Relaxed structures: Na4InBr5

The outermost plane of Na on both faces of a (100) film of Na4InBr5 was replaced by Li, K or Ag. The film has 30 atoms in its cell. They relaxed, at the in-plane lattice that an earlier step gave it.

A (100) film of Na4InBr5, about 14 Å thick ({310} on the underlying cubic axes), relaxed in PBEsol:
30
Lattice="9.5804 0 0 0 6.1193 0 0 0 26.3737" pbc="T T F"
Br 0.965 0 6.634
Na 0.929 3.06 6.848
Na 7.791 0 7.511
Br 7.756 3.06 7.454
In 4.787 3.06 8.194
Br 4.962 0 8.508
Na 1.993 0 9.357
Br 1.833 3.06 9.56
Br 8.612 0 10.225
Na 8.58 3.06 10.319
Br 5.749 3.06 11.208
Na 5.837 0 11.279
Br 3.047 0 12.186
Na 2.919 3.06 12.278
In 0 0 13.187
Br 0 3.06 13.187
Na 6.662 3.06 14.096
Br 6.533 0 14.188
Na 3.744 0 15.095
Br 3.831 3.06 15.165
Br 0.968 0 16.149
Na 1.001 3.06 16.055
Br 7.747 3.06 16.814
Na 7.588 0 17.016
Br 4.619 0 17.866
In 4.794 3.06 18.179
Na 1.789 0 18.863
Br 1.824 3.06 18.919
Na 8.651 3.06 19.525
Br 8.615 0 19.739

A (100) film of Na4InBr5, about 14 Å thick ({310} on the underlying cubic axes), with Li for the outermost Na, relaxed in PBEsol:
30
Lattice="9.5804 0 0 0 6.1193 0 0 0 26.1054" pbc="T T F"
Br 0.959 0 6.589
Li 0.742 3.06 7.061
Br 7.868 3.06 7.328
Na 7.818 0 7.366
In 4.821 3.06 8.046
Br 4.99 0 8.383
Na 2.016 0 9.208
Br 1.83 3.06 9.336
Br 8.605 0 10.11
Na 8.571 3.06 10.207
Br 5.747 3.06 11.099
Na 5.845 0 11.153
Br 3.044 0 12.031
Na 2.919 3.06 12.122
In 0 0 13.053
Br 0 3.06 13.053
Na 6.662 3.06 13.983
Br 6.536 0 14.074
Na 3.735 0 14.952
Br 3.833 3.06 15.006
Na 1.01 3.06 15.898
Br 0.975 0 15.995
Br 7.751 3.06 16.77
Na 7.564 0 16.897
Br 4.59 0 17.723
In 4.759 3.06 18.059
Na 1.762 0 18.739
Br 1.712 3.06 18.778
Li 8.839 3.06 19.045
Br 8.621 0 19.517

A (100) film of Na4InBr5, about 14 Å thick ({310} on the underlying cubic axes), with K for the outermost Na, relaxed in PBEsol:
30
Lattice="9.5804 0 0 0 6.1193 0 0 0 26.1054" pbc="T T F"
K 1.197 3.06 6.35
Br 0.924 0 6.444
Br 7.733 3.06 7.319
Na 7.77 0 7.393
In 4.808 3.06 8.077
Br 4.938 0 8.361
Na 1.965 0 9.233
Br 1.846 3.06 9.464
Br 8.608 0 10.087
Na 8.603 3.06 10.163
Na 5.83 0 11.139
Br 5.756 3.06 11.054
Br 3.051 0 12.062
Na 2.914 3.06 12.151
In 0 0 13.053
Br 0 3.06 13.053
Br 6.53 0 14.043
Na 6.666 3.06 13.955
Na 3.75 0 14.966
Br 3.825 3.06 15.051
Na 0.977 3.06 15.942
Br 0.972 0 16.018
Br 7.734 3.06 16.642
Na 7.615 0 16.873
Br 4.642 0 17.744
In 4.772 3.06 18.028
Na 1.81 0 18.712
Br 1.847 3.06 18.787
Br 8.657 0 19.662
K 8.383 3.06 19.755

A (100) film of Na4InBr5, about 14 Å thick ({310} on the underlying cubic axes), with Ag for the outermost Na, relaxed in PBEsol:
30
Lattice="9.5804 0 0 0 6.1193 0 0 0 26.1054" pbc="T T F"
Br 0.922 0 6.628
Ag 0.677 3.06 7.146
Br 7.666 3.06 7.215
Na 7.748 0 7.336
In 4.656 3.06 7.94
Br 4.915 0 8.355
Na 1.984 0 9.253
Br 1.867 3.06 9.483
Br 8.571 0 10.088
Na 8.522 3.06 10.161
Br 5.711 3.06 11.043
Na 5.806 0 11.111
Br 3.043 0 12.074
Na 2.946 3.06 12.243
In 0 0 13.053
Br 0 3.06 13.053
Na 6.634 3.06 13.862
Br 6.537 0 14.031
Na 3.775 0 14.995
Br 3.869 3.06 15.062
Na 1.059 3.06 15.945
Br 1.009 0 16.017
Br 7.713 3.06 16.623
Na 7.596 0 16.853
Br 4.666 0 17.75
In 4.925 3.06 18.166
Na 1.832 0 18.77
Br 1.915 3.06 18.89
Ag 8.903 3.06 18.959
Br 8.658 0 19.477
